Relaxed structures from a DFT study of the gas-phase silylation TaCl5 + Si2H6 → Ta(SiH3)Cl4 + SiH3Cl

They can include metastable forms and fragments. Learned potentials proposed many of the starting structures.

A free molecule (4 Cl, 3 H, 1 Si and 1 Ta atoms, singlet), relaxed in ωB97X-D3(BJ):
9
pbc="F F F"
Ta 0.042 -0.612 1.019
Cl -1.72 -2.011 1.361
Cl 1.101 -2.071 -0.409
Cl 1.809 -0.312 2.401
Cl -1.12 1.247 1.709
Si 0.027 0.771 -1.187
H 1.173 0.483 -2.084
H -1.227 0.269 -1.82
H -0.084 2.237 -0.989
